Relaxed point defects in NdTa3O9 (P21/m)

Each is one defect in a periodic cell, named by the atoms that it adds and removes. Nearby atoms may have rearranged, and its site needn't be the most stable one. Unless it was free, the lattice is the bulk crystal's, which may come from another functional.

One interstitial Ta atom (Nd8O72Ta25, charge +5), loosely relaxed in r2SCAN:
105
Lattice="-0.35 7.5459 8.2093 0.35 7.5459 -8.2093 -10.8079 7.5459 -0.0037" pbc="T T T"
O -0.526 7.99 -6.499
O -5.946 10.87 -6.465
Ta -2.314 7.489 -5.764
Ta -7.692 11.311 -5.773
Ta -2.314 11.373 -5.765
O -2.735 9.431 -5.657
Ta -7.74 14.862 -5.58
O -6.988 13.157 -5.438
Nd -4.982 9.43 -4.622
Nd -10.473 16.976 -4.645
O -3.751 7.27 -4.38
O -9.166 11.617 -4.371
O -3.751 11.592 -4.38
O -9.239 14.77 -4.375
O -6.702 15.368 -3.899
O -1.261 7.82 -3.827
O -6.668 11.018 -3.837
O -1.261 11.043 -3.827
Nd -0.076 5.644 -3.553
Nd -5.376 13.189 -3.545
O -8.786 9.431 -2.83
O -3.357 9.431 -2.759
O -8.761 16.977 -2.837
Ta -8.181 11.297 -2.574
O -2.302 5.647 -2.539
Ta -2.699 7.607 -2.482
Ta -2.699 11.256 -2.482
O -7.631 13.198 -2.544
O -2.3 13.214 -2.538
Ta -8.159 15.149 -2.412
O -4.525 7.146 -1.773
O -4.525 11.717 -1.773
O -9.906 11.752 -1.771
O -9.893 14.661 -1.727
O -4.495 14.663 -1.742
O -9.893 19.291 -1.727
O -1.595 3.321 -1.016
O -1.653 7.888 -0.975
O -1.653 10.973 -0.976
O -7.091 15.485 -0.979
O -7.091 18.468 -0.979
O -7.281 8.099 -0.907
O -7.282 10.764 -0.906
O -5.053 9.431 -0.181
O -4.938 16.976 -0.152
Ta -5.349 7.485 -0.054
O -9.879 9.432 -0.148
Ta -5.346 11.371 -0.055
O -10.249 16.976 -0.129
Ta -0.03 3.862 -0.007
Ta -0.028 14.993 -0.005
Ta -10.791 15.141 0.025
Ta -5.39 15.093 -0.005
Ta -10.79 18.807 0.024
O -5.951 5.672 0.088
O -5.951 13.188 0.09
O -0.421 5.645 0.183
O -0.423 13.214 0.184
Ta -8.028 9.429 0.454
O -3.728 4.169 0.977
O -9.019 7.381 0.951
O -9.02 11.481 0.952
O -9.123 14.681 1.007
O -3.727 14.691 0.977
O -9.124 19.272 1.006
O -3.837 7.198 1.058
O -3.837 11.663 1.06
O -6.581 8.14 1.558
O -6.583 10.722 1.558
O -0.877 3.324 1.709
O -0.91 7.977 1.745
O -0.91 10.883 1.745
O -6.296 15.538 1.745
O -8.604 9.432 2.433
Ta -8.042 15.097 2.438
Ta -2.659 7.492 2.5
Ta -2.657 11.369 2.501
O -8.579 16.977 2.533
O -3.127 9.43 2.564
Ta -8.09 11.548 2.631
O -2.014 5.658 2.763
O -2.015 13.203 2.763
O -7.338 13.252 2.772
Nd -5.365 9.431 3.547
Nd -10.812 16.975 3.588
O -9.59 11.637 3.835
O -9.516 14.791 3.839
O -4.141 7.282 3.851
O -4.141 11.579 3.851
O -7.051 11.039 4.312
O -1.648 7.823 4.361
O -1.647 11.038 4.361
O -7.017 15.391 4.373
Nd -0.424 5.673 4.655
Nd -5.727 13.219 4.665
O -3.752 9.431 5.435
Ta -8.53 15.11 5.636
O -7.982 13.209 5.666
Ta -3.094 7.615 5.761
Ta -3.095 11.247 5.759
Ta -8.508 11.259 5.796
O -10.255 14.656 6.439
O -4.846 11.744 6.466
O -1.945 7.993 7.194
Ta -5.739 11.308 8.204

O in place of one Nd atom (Nd7O73Ta24, charge +1), loosely relaxed in r2SCAN:
104
Lattice="-0.35 7.5459 8.2093 0.35 7.5459 -8.2093 -10.8079 7.5459 -0.0037" pbc="T T T"
O -8.805 14.716 -7.214
O -0.622 7.947 -6.58
O -5.927 10.893 -6.467
Ta -2.313 7.518 -5.868
Ta -2.311 11.331 -5.868
Ta -7.711 11.382 -5.767
O -2.874 9.425 -5.745
Ta -7.821 15.065 -5.683
O -7.07 13.203 -5.461
Nd -5.055 9.418 -4.662
O -9.163 11.593 -4.393
O -3.652 7.291 -4.321
O -3.654 11.556 -4.321
O -9.136 14.693 -4.321
O -6.647 11.039 -3.85
O -1.2 8.265 -3.842
O -0.446 9.424 -3.79
O -1.2 10.588 -3.842
O -6.668 15.356 -3.814
Nd 0.024 5.625 -3.569
Nd -5.465 13.226 -3.635
O -8.751 9.425 -2.815
O -3.479 9.425 -2.738
O -8.67 16.971 -2.691
O -2.223 5.725 -2.614
O -2.226 13.126 -2.615
Ta -8.11 11.259 -2.463
O -7.624 13.175 -2.541
Ta -8.18 15.138 -2.498
Ta -2.915 7.567 -2.383
Ta -2.912 11.281 -2.385
O -9.878 11.739 -1.787
O -9.929 14.641 -1.776
O -4.493 14.632 -1.774
O -9.929 19.302 -1.777
O -4.555 7.07 -1.697
O -4.553 11.78 -1.699
O -1.667 3.414 -1.047
O -7.083 7.933 -0.958
O -1.701 7.933 -1.02
O -7.081 10.918 -0.961
O -1.697 10.916 -1.022
O -7.101 15.415 -0.98
O -7.098 18.526 -0.983
O -10.311 9.425 -0.233
O -10.334 16.97 -0.176
O -4.933 16.97 -0.191
O -4.923 9.426 -0.097
Ta -0.027 7.53 -0.025
Ta -10.799 11.299 -0.017
Ta -0.028 11.319 -0.027
Ta -5.451 15.086 -0.045
Ta -5.448 18.852 -0.047
O -0.484 5.655 0.089
Ta -5.481 7.553 0.13
Ta -5.478 11.293 0.127
O -0.483 13.193 0.09
O -5.889 5.652 0.16
O -5.894 13.197 0.158
O -3.72 4.174 0.924
O -3.726 14.668 0.929
O -3.726 7.158 0.999
O -9.15 11.683 0.99
O -3.726 11.696 1
O -9.145 14.733 0.971
O -9.143 19.207 0.968
O -0.964 3.359 1.636
O -0.9 7.95 1.739
O -0.9 10.899 1.738
O -6.277 15.502 1.741
O -6.303 7.934 1.817
O -6.301 10.915 1.818
Ta -8.061 15.014 2.446
Ta -2.651 7.474 2.468
Ta -8.172 11.332 2.522
Ta -2.649 11.377 2.468
O -8.499 16.971 2.546
O -8.392 9.425 2.575
O -3.115 9.426 2.558
O -7.419 13.192 2.749
O -2.01 5.593 2.82
O -2.007 13.257 2.821
Nd -5.4 9.419 3.588
Nd -10.75 16.971 3.558
O -4.119 7.244 3.825
O -4.12 11.604 3.826
O -9.514 14.803 3.816
O -9.484 11.702 3.886
O -1.614 7.808 4.35
O -7.015 11.043 4.394
O -1.614 11.042 4.351
O -7 15.361 4.361
Nd -0.325 5.678 4.637
Nd -5.812 13.186 4.574
O -3.707 9.427 5.42
Ta -3.094 7.575 5.705
Ta -8.53 11.259 5.711
Ta -3.091 11.275 5.708
O -7.974 13.221 5.668
Ta -8.458 15.138 5.747
O -4.843 11.765 6.433
O -10.228 14.656 6.421
O -2.017 7.891 7.157
Ta -11.149 15.097 8.19

O in place of one Nd atom (Nd7O73Ta24, charge -1), loosely relaxed in r2SCAN:
104
Lattice="-0.35 7.5459 8.2093 0.35 7.5459 -8.2093 -10.8079 7.5459 -0.0037" pbc="T T T"
O -8.796 14.735 -7.212
O -0.632 7.93 -6.601
O -5.944 10.881 -6.47
Ta -2.308 7.539 -5.827
O -2.912 9.426 -5.764
Ta -2.309 11.311 -5.827
Ta -7.716 11.384 -5.762
Ta -7.801 15.061 -5.686
O -7.054 13.199 -5.461
Nd -5.05 9.422 -4.66
O -9.175 11.604 -4.392
O -3.716 7.274 -4.336
O -3.719 11.575 -4.335
O -9.113 14.67 -4.329
O -1.345 8.17 -3.855
O -1.342 10.684 -3.856
O -6.662 11.029 -3.848
O -6.641 15.342 -3.811
O -0.555 9.428 -3.696
Nd 0.016 5.657 -3.562
Nd -5.45 13.206 -3.618
O -8.761 9.425 -2.818
O -3.498 9.426 -2.726
O -8.634 16.972 -2.717
O -2.243 5.715 -2.609
O -2.245 13.137 -2.61
Ta -8.117 11.262 -2.462
O -7.616 13.17 -2.531
Ta -8.157 15.154 -2.491
Ta -2.875 7.589 -2.4
Ta -2.875 11.259 -2.401
O -9.885 11.75 -1.798
O -4.493 14.643 -1.773
O -9.912 14.658 -1.778
O -9.912 19.284 -1.779
O -4.553 7.084 -1.72
O -4.553 11.768 -1.721
O -1.661 3.417 -1.06
O -7.089 7.946 -0.963
O -1.703 7.925 -1.003
O -7.088 10.906 -0.964
O -1.701 10.925 -1.007
O -7.091 15.415 -0.975
O -7.09 18.527 -0.975
O -10.312 9.427 -0.243
O -10.324 16.972 -0.164
O -4.913 16.969 -0.17
O -4.915 9.424 -0.102
Ta -0.007 7.546 -0.033
Ta -10.798 7.561 -0.016
Ta -10.8 11.3 -0.015
Ta -0.01 11.314 -0.032
Ta -5.428 15.079 -0.025
Ta -5.424 18.843 -0.028
O -5.875 5.652 0.147
O -0.455 5.66 0.071
Ta -5.462 7.538 0.095
Ta -5.457 11.292 0.093
O -5.875 13.194 0.146
O -0.455 13.191 0.071
O -3.731 4.175 0.959
O -3.712 7.159 0.993
O -9.146 11.662 0.997
O -3.711 11.692 0.991
O -9.138 14.717 0.978
O -3.73 14.676 0.961
O -9.138 19.225 0.976
O -0.983 3.376 1.609
O -0.892 7.949 1.74
O -0.892 10.902 1.738
O -6.294 15.513 1.74
O -6.29 7.92 1.799
O -6.289 10.929 1.799
Ta -8.064 15.012 2.45
Ta -2.641 7.464 2.467
Ta -8.15 11.335 2.522
Ta -2.641 11.386 2.466
O -8.519 16.97 2.549
O -8.347 9.426 2.603
O -3.105 9.426 2.56
O -7.403 13.196 2.749
O -2.015 5.599 2.828
O -2.014 13.252 2.827
Nd -5.403 9.422 3.555
Nd -10.756 16.971 3.559
O -4.12 7.249 3.82
O -4.12 11.602 3.82
O -9.525 14.791 3.817
O -9.462 11.726 3.88
O -1.605 7.804 4.353
O -1.606 11.046 4.352
O -6.99 11.055 4.398
O -7.014 15.368 4.362
Nd -0.335 5.645 4.648
Nd -5.8 13.196 4.594
O -3.711 9.426 5.405
Ta -3.095 7.575 5.704
Ta -8.508 11.243 5.719
Ta -3.095 11.273 5.703
O -7.965 13.226 5.679
Ta -8.466 15.133 5.748
O -4.843 11.753 6.436
O -10.235 14.646 6.411
O -2.011 7.888 7.149

O in place of one Nd atom (Nd7O73Ta24, charge -3), loosely relaxed in r2SCAN:
104
Lattice="-0.35 7.5459 8.2093 0.35 7.5459 -8.2093 -10.8079 7.5459 -0.0037" pbc="T T T"
Ta -5.03 11.298 -8.199
O -8.829 14.747 -7.168
O -0.784 7.873 -6.879
O -5.964 10.868 -6.466
O -2.95 9.475 -5.697
Ta -2.296 11.335 -5.708
Ta -7.71 11.394 -5.75
Ta -2.159 7.623 -5.597
Ta -7.834 15.059 -5.635
O -7.049 13.204 -5.442
O -0.745 8.643 -4.559
Nd -5.044 9.436 -4.642
O -9.174 11.594 -4.385
O -3.849 11.611 -4.36
O -3.767 7.294 -4.279
O -9.1 14.631 -4.284
O -1.372 11.169 -3.86
O -6.678 11.024 -3.84
O -6.633 15.348 -3.783
O -1.246 7.633 -3.623
Nd -5.439 13.203 -3.557
Nd 0.024 5.615 -3.494
O -8.772 9.419 -2.819
O -3.359 9.422 -2.767
O -8.612 16.964 -2.693
O -2.3 5.675 -2.531
Ta -8.117 11.247 -2.452
Ta -2.743 11.29 -2.493
O -7.615 13.157 -2.505
O -2.295 13.237 -2.543
Ta -8.104 15.151 -2.417
Ta -2.909 7.58 -2.336
O -9.877 11.733 -1.771
O -4.52 11.737 -1.754
O -9.889 19.276 -1.779
O -4.614 7.085 -1.715
O -9.88 14.656 -1.728
O -4.467 14.672 -1.726
O -1.656 3.384 -1.061
O -7.136 7.96 -0.96
O -7.08 10.902 -0.963
O -1.684 10.946 -1.002
O -7.072 18.556 -0.977
O -1.747 7.905 -0.917
O -7.043 15.398 -0.933
O -10.247 9.437 -0.23
O -10.316 16.969 -0.175
O -4.91 16.988 -0.164
O -4.929 9.414 -0.117
Ta -0.009 3.739 0.017
Ta -0.013 7.549 -0.034
Ta -5.396 11.293 0.025
Ta -0.001 11.32 -0.043
O -0.421 13.188 0.016
O -0.448 5.651 0.073
Ta -5.524 7.525 0.109
O -5.837 13.195 0.145
Ta -5.295 15.056 0.073
O -5.921 5.661 0.167
O -3.759 4.196 1.032
O -3.758 7.189 0.974
O -9.155 11.666 1.016
O -3.687 11.705 0.974
O -9.153 14.713 0.992
O -9.137 19.233 0.988
O -3.738 14.774 1.145
O -1.01 3.372 1.613
O -0.899 7.988 1.735
O -0.886 10.9 1.738
O -6.322 7.928 1.81
O -6.278 10.944 1.763
O -6.304 15.546 1.756
Ta -2.665 7.511 2.434
Ta -8.061 15.025 2.442
O -3.137 9.463 2.542
Ta -8.121 11.343 2.516
Ta -2.631 11.422 2.461
O -8.535 16.977 2.545
O -8.342 9.431 2.626
O -2.039 5.684 2.737
O -7.385 13.211 2.74
O -1.973 13.24 2.806
Nd -5.42 9.441 3.525
Nd -10.759 16.968 3.548
O -4.137 7.275 3.808
O -4.112 11.632 3.817
O -9.521 14.794 3.801
O -9.427 11.75 3.881
O -1.623 7.836 4.301
O -1.615 11.033 4.362
O -6.971 11.059 4.388
O -7.021 15.376 4.358
Nd -0.394 5.621 4.593
Nd -5.793 13.206 4.591
O -3.784 9.457 5.382
Ta -3.102 7.622 5.676
Ta -8.495 11.237 5.722
Ta -3.109 11.275 5.716
O -7.934 13.232 5.683
Ta -8.471 15.115 5.721
O -10.238 14.616 6.349
O -4.849 11.766 6.459
O -1.929 8.003 7.016
Ta -11.124 15.113 8.122

O in place of one Nd atom (Nd7O73Ta24, charge -5), loosely relaxed in r2SCAN:
104
Lattice="-0.35 7.5459 8.2093 0.35 7.5459 -8.2093 -10.8079 7.5459 -0.0037" pbc="T T T"
O -8.77 14.72 -7.215
O -0.644 7.571 -6.698
O -5.969 10.862 -6.446
O -3.387 9.423 -5.917
Ta -7.713 11.391 -5.759
Ta -7.786 15.053 -5.67
Ta -2.193 7.807 -5.576
Ta -2.192 11.034 -5.577
O -7.028 13.193 -5.455
O -1.19 9.421 -5.26
Nd -5.106 9.422 -4.539
O -9.181 11.603 -4.398
O -3.793 7.304 -4.302
O -3.792 11.544 -4.304
O -9.086 14.644 -4.333
O -6.692 11.047 -3.844
O -6.609 15.339 -3.824
O -1.332 7.63 -3.697
O -1.334 11.221 -3.698
Nd -0.045 5.687 -3.564
Nd -5.407 13.197 -3.576
O -8.765 9.425 -2.816
O -3.37 9.426 -2.735
O -8.568 16.972 -2.729
Ta -8.131 11.281 -2.47
O -7.587 13.164 -2.524
O -2.318 13.243 -2.454
O -2.315 5.607 -2.449
Ta -2.771 7.572 -2.421
Ta -2.772 11.279 -2.421
Ta -8.092 15.162 -2.441
O -9.889 11.759 -1.827
O -9.863 14.705 -1.771
O -9.862 19.235 -1.772
O -4.556 7.091 -1.739
O -4.557 11.758 -1.74
O -4.486 14.656 -1.722
O -1.625 3.31 -1.069
O -7.101 7.944 -0.976
O -7.102 10.906 -0.976
O -1.709 7.947 -0.931
O -1.709 10.908 -0.931
O -7.051 15.375 -0.949
O -7.05 18.567 -0.948
O -10.292 9.424 -0.162
O -10.271 16.971 -0.178
O -4.949 16.972 -0.218
O -0.42 5.697 -0.089
O -4.935 9.425 -0.127
O -0.416 13.152 -0.09
Ta -0.003 7.55 -0.042
Ta -10.783 11.311 -0.025
Ta 0 11.295 -0.042
Ta -5.27 3.774 0.1
Ta -5.431 7.531 0.051
Ta -5.433 11.326 0.052
Ta -5.269 15.084 0.098
O -5.864 5.654 0.168
O -5.866 13.196 0.166
O -3.717 7.176 0.991
O -9.119 11.677 0.993
O -3.717 11.675 0.991
O -9.147 14.691 0.993
O -9.144 19.249 0.992
O -3.701 4.097 1.097
O -3.704 14.752 1.096
O -0.988 3.732 1.518
O -6.29 7.92 1.77
O -0.873 7.942 1.751
O -6.29 10.93 1.771
O -0.872 10.91 1.751
O -6.321 15.534 1.761
Ta -2.634 7.413 2.482
Ta -8.138 11.341 2.538
Ta -2.634 11.436 2.482
Ta -8.062 15.004 2.45
O -8.347 9.425 2.598
O -3.1 9.427 2.575
O -8.539 16.971 2.552
O -2.079 5.627 2.837
O -7.378 13.202 2.753
O -2.08 13.223 2.837
Nd -5.373 9.425 3.507
Nd -10.773 16.972 3.545
O -4.128 7.259 3.841
O -4.128 11.591 3.843
O -9.532 14.794 3.81
O -9.436 11.753 3.875
O -1.611 7.823 4.365
O -1.61 11.028 4.368
O -6.959 11.057 4.385
O -7.043 15.347 4.365
Nd -0.394 5.616 4.646
Nd -5.757 13.2 4.633
O -3.794 9.425 5.409
Ta -3.101 7.607 5.737
Ta -3.1 11.244 5.739
O -7.937 13.231 5.685
Ta -8.48 15.119 5.739
Ta -8.44 11.239 5.771
O -10.238 14.637 6.38
O -4.835 11.74 6.489
O -1.972 7.992 7.135
Ta -11.133 15.079 8.182

O in place of one Nd atom (Nd7O73Ta24, charge -2, atomic moments summing to 0.9 μB), loosely relaxed in r2SCAN:
104
Lattice="-0.35 7.5459 8.2093 0.35 7.5459 -8.2093 -10.8079 7.5459 -0.0037" pbc="T T T"
O -8.793 14.728 -7.218
O -0.62 7.921 -6.587
O -5.941 10.875 -6.468
Ta -2.302 11.33 -5.831
Ta -7.711 11.375 -5.753
Ta -2.256 7.521 -5.71
O -2.818 9.437 -5.655
Ta -7.783 15.052 -5.699
O -7.043 13.189 -5.466
Nd -5.028 9.411 -4.665
O -3.84 7.262 -4.373
O -9.174 11.606 -4.397
O -3.711 11.585 -4.34
O -9.092 14.663 -4.331
O -1.378 7.697 -3.859
O -6.664 11.016 -3.854
O -1.22 11.011 -3.811
O -6.627 15.341 -3.824
Nd -0.04 5.678 -3.585
Nd -5.449 13.2 -3.62
O -0.455 9.905 -3.508
O -8.774 9.428 -2.823
O -3.373 9.437 -2.789
O -8.632 16.966 -2.724
O -2.265 13.17 -2.591
O -2.311 5.622 -2.548
Ta -2.774 7.576 -2.487
Ta -8.139 11.273 -2.478
O -7.601 13.163 -2.535
Ta -8.142 15.146 -2.487
Ta -2.873 11.283 -2.387
O -4.537 7.11 -1.759
O -9.895 11.752 -1.798
O -9.892 14.649 -1.766
O -4.483 14.628 -1.752
O -9.911 19.288 -1.77
O -4.567 11.765 -1.739
O -1.666 3.358 -1.052
O -7.088 7.947 -0.976
O -1.692 7.898 -1.007
O -7.108 10.904 -0.975
O -1.718 10.959 -0.979
O -7.063 15.399 -0.987
O -7.108 18.52 -0.97
O -10.298 9.424 -0.228
O -10.333 16.969 -0.175
O -4.913 16.971 -0.161
O -4.92 9.433 -0.123
Ta 0.001 3.745 -0.017
Ta -0.01 7.537 -0.039
Ta -10.806 7.56 -0.004
Ta -5.418 7.558 0.024
Ta -0.007 11.31 -0.019
Ta -5.377 15.094 0.003
O -5.871 5.651 0.12
O -0.468 5.651 0.066
Ta -5.491 11.316 0.085
O -0.452 13.192 0.076
O -5.883 13.193 0.155
O -3.73 4.153 0.959
O -3.708 7.145 0.977
O -9.155 11.663 1.001
O -3.733 11.67 0.972
O -9.144 14.71 0.978
O -3.751 14.717 1.046
O -9.142 19.223 0.985
O -0.969 3.376 1.618
O -0.895 7.947 1.739
O -0.904 10.872 1.731
O -6.316 15.532 1.732
O -6.286 7.912 1.759
O -6.305 10.925 1.787
Ta -2.67 11.357 2.449
Ta -8.064 15.009 2.446
Ta -2.651 7.464 2.455
O -3.137 9.402 2.541
Ta -8.161 11.336 2.529
O -8.538 16.97 2.539
O -8.35 9.422 2.601
O -2.01 5.617 2.812
O -7.408 13.196 2.752
O -2.026 13.179 2.754
Nd -5.416 9.413 3.53
Nd -10.763 16.983 3.55
O -4.123 7.232 3.816
O -4.134 11.581 3.808
O -9.533 14.801 3.813
O -9.47 11.733 3.885
O -1.614 7.82 4.349
O -1.627 11.016 4.35
O -7.001 11.046 4.393
O -7.03 15.377 4.354
Nd -5.791 13.199 4.624
Nd -0.344 5.685 4.659
O -3.76 9.402 5.389
Ta -3.103 7.584 5.706
Ta -8.516 11.241 5.713
Ta -3.1 11.241 5.709
O -7.975 13.229 5.678
Ta -8.473 15.137 5.744
O -4.866 11.71 6.433
O -10.239 14.658 6.417
O -2.012 7.904 7.15
Ta -5.795 11.317 8.172

O in place of one Nd atom (Nd7O73Ta24, charge -4, atomic moments summing to 0.9 μB), loosely relaxed in r2SCAN:
104
Lattice="-0.35 7.5459 8.2093 0.35 7.5459 -8.2093 -10.8079 7.5459 -0.0037" pbc="T T T"
O -8.779 14.724 -7.211
O -0.65 7.673 -6.701
O -5.965 10.862 -6.444
O -3.253 9.425 -5.828
Ta -7.717 11.391 -5.763
Ta -7.79 15.056 -5.669
Ta -2.195 7.727 -5.59
Ta -2.194 11.121 -5.589
O -7.036 13.194 -5.453
O -0.995 9.424 -5.242
Nd -5.106 9.425 -4.56
O -9.181 11.606 -4.4
O -3.803 7.282 -4.309
O -3.802 11.567 -4.309
O -9.091 14.654 -4.327
O -6.693 11.045 -3.84
O -6.618 15.344 -3.815
O -1.348 7.689 -3.73
O -1.348 11.161 -3.73
Nd -0.043 5.696 -3.57
Nd -5.415 13.204 -3.577
O -8.775 9.425 -2.812
O -3.39 9.425 -2.737
O -8.585 16.971 -2.708
O -2.301 5.622 -2.482
Ta -8.129 11.278 -2.474
O -7.595 13.165 -2.522
O -2.301 13.227 -2.483
Ta -2.795 7.57 -2.422
Ta -2.796 11.279 -2.422
Ta -8.098 15.16 -2.436
O -9.895 11.767 -1.829
O -9.872 14.689 -1.765
O -9.872 19.252 -1.764
O -4.559 7.088 -1.736
O -4.56 11.762 -1.736
O -4.475 14.656 -1.716
O -1.623 3.323 -1.078
O -7.106 7.943 -0.975
O -7.107 10.907 -0.974
O -1.711 7.933 -0.946
O -1.711 10.918 -0.945
O -7.042 15.38 -0.948
O -7.042 18.563 -0.947
O -10.285 9.424 -0.182
O -10.289 16.971 -0.17
O -4.928 16.971 -0.182
O -4.937 9.425 -0.126
Ta -10.769 11.312 -0.053
O -0.431 5.683 -0.034
Ta -0.007 7.549 -0.04
Ta -0.006 11.298 -0.04
O -0.431 13.167 -0.034
Ta -5.286 3.777 0.094
Ta -5.442 7.535 0.059
Ta -5.444 11.321 0.059
Ta -5.285 15.079 0.092
O -5.867 5.655 0.169
O -5.868 13.196 0.168
O -3.719 7.178 0.989
O -9.129 11.672 0.998
O -3.72 11.672 0.989
O -9.145 14.698 0.986
O -9.145 19.243 0.986
O -3.712 4.109 1.115
O -3.713 14.741 1.114
O -0.999 3.63 1.509
O -0.88 7.942 1.748
O -0.881 10.907 1.748
O -6.292 7.921 1.777
O -6.292 10.93 1.777
O -6.315 15.534 1.765
Ta -8.067 15.004 2.446
Ta -2.64 7.428 2.476
Ta -8.141 11.34 2.541
Ta -2.641 11.421 2.476
O -8.349 9.425 2.603
O -3.102 9.425 2.57
O -8.535 16.971 2.555
O -2.067 5.622 2.819
O -7.386 13.202 2.757
O -2.067 13.228 2.82
Nd -5.382 9.425 3.516
Nd -10.772 16.971 3.546
O -4.128 7.258 3.837
O -4.128 11.592 3.837
O -9.531 14.79 3.809
O -9.441 11.743 3.883
O -1.609 7.814 4.358
O -1.609 11.035 4.358
O -6.969 11.052 4.394
O -7.042 15.35 4.369
Nd -0.393 5.609 4.64
Nd -5.765 13.192 4.632
O -3.777 9.425 5.404
Ta -3.097 7.602 5.728
Ta -3.097 11.248 5.728
O -7.945 13.23 5.688
Ta -8.479 15.119 5.735
Ta -8.447 11.237 5.775
O -10.244 14.628 6.379
O -4.825 11.74 6.493
O -1.972 7.981 7.13
Ta -11.119 15.079 8.156

O in place of one Ta atom (Nd8O73Ta23, charge +1), loosely relaxed in r2SCAN:
104
Lattice="-0.35 7.5459 8.2093 0.35 7.5459 -8.2093 -10.8079 7.5459 -0.0037" pbc="T T T"
O -0.573 8.012 -6.484
O -5.946 10.909 -6.446
O -2.838 9.446 -5.689
Ta -7.695 11.415 -5.707
Ta -2.312 11.386 -5.734
Ta -7.859 15.047 -5.747
Ta -2.244 7.542 -5.631
O -7.07 13.256 -5.363
O -9.365 14.786 -4.659
Nd -5.041 9.451 -4.631
Nd -10.384 16.96 -4.592
O -3.822 7.298 -4.382
O -3.795 11.612 -4.379
O -9.124 11.65 -4.287
O -1.332 7.886 -3.854
O -6.752 15.555 -3.861
O -1.294 11.034 -3.835
O -6.671 11.09 -3.789
Nd -5.382 13.255 -3.599
Nd 0.048 5.739 -3.513
O -8.552 16.897 -2.926
O -8.804 9.413 -2.773
O -3.427 9.453 -2.784
O -2.288 5.701 -2.571
O -2.334 13.226 -2.584
O -7.542 15.894 -2.65
Ta -2.744 11.276 -2.469
Ta -2.808 7.617 -2.398
Ta -8.152 11.174 -2.424
O -7.295 13.14 -2.189
O -10.165 14.709 -1.824
O -4.56 14.696 -1.753
O -9.867 19.211 -1.788
O -4.535 7.098 -1.719
O -4.524 11.738 -1.73
O -9.828 11.811 -1.704
O -1.65 3.445 -1.011
O -7.059 7.938 -1.008
O -1.682 10.988 -0.993
O -7.08 18.437 -0.967
O -1.801 7.985 -0.915
O -7.092 10.807 -0.936
O -7.318 13.704 -0.863
O -10.344 9.467 -0.162
Ta -10.776 15.13 -0.174
O -4.977 16.951 -0.197
O -4.844 9.375 -0.132
O -6.145 13.236 -0.056
O -10.341 17.026 -0.119
Ta -5.398 3.807 -0.008
Ta -0.011 3.859 0.043
Ta -10.793 7.609 -0.043
Ta -5.376 11.12 -0.045
Ta -10.801 18.905 0.011
O -5.985 5.63 0.15
Ta -5.466 7.466 0.097
O -0.459 13.233 0.089
Ta -5.199 15.13 0.067
O -0.507 5.681 0.202
O -9.088 7.198 0.863
O -3.739 4.135 0.981
O -3.76 7.125 0.998
O -9.127 11.741 1.007
O -3.839 11.8 1.01
O -3.707 14.667 1.008
O -9.147 14.773 0.96
O -9.135 19.275 1.046
O -6.344 15.488 1.626
O -6.305 10.91 1.722
O -0.925 10.949 1.746
O -0.901 3.349 1.779
O -6.306 7.965 1.781
O -0.928 8.023 1.784
Ta -2.632 7.529 2.428
Ta -2.688 11.42 2.447
Ta -8.115 15.053 2.439
O -8.56 9.456 2.496
O -3.158 9.479 2.509
Ta -8.062 11.389 2.466
O -8.514 17.009 2.596
O -2.053 5.673 2.8
O -7.425 13.232 2.768
O -2.038 13.239 2.784
Nd -5.354 9.493 3.549
Nd -10.804 16.999 3.516
O -4.147 7.329 3.835
O -4.13 11.638 3.831
O -9.538 14.794 3.821
O -9.513 11.581 3.865
O -1.637 7.858 4.369
O -6.991 11.081 4.358
O -1.637 11.051 4.35
O -7.037 15.389 4.358
Nd -0.391 5.661 4.638
Nd -5.76 13.235 4.615
O -3.752 9.473 5.437
Ta -3.1 7.644 5.699
Ta -3.062 11.307 5.727
O -7.969 13.201 5.685
Ta -8.474 15.126 5.734
Ta -8.433 11.29 5.751
O -10.256 14.664 6.41
O -4.85 11.763 6.482
O -2.045 7.934 7.186
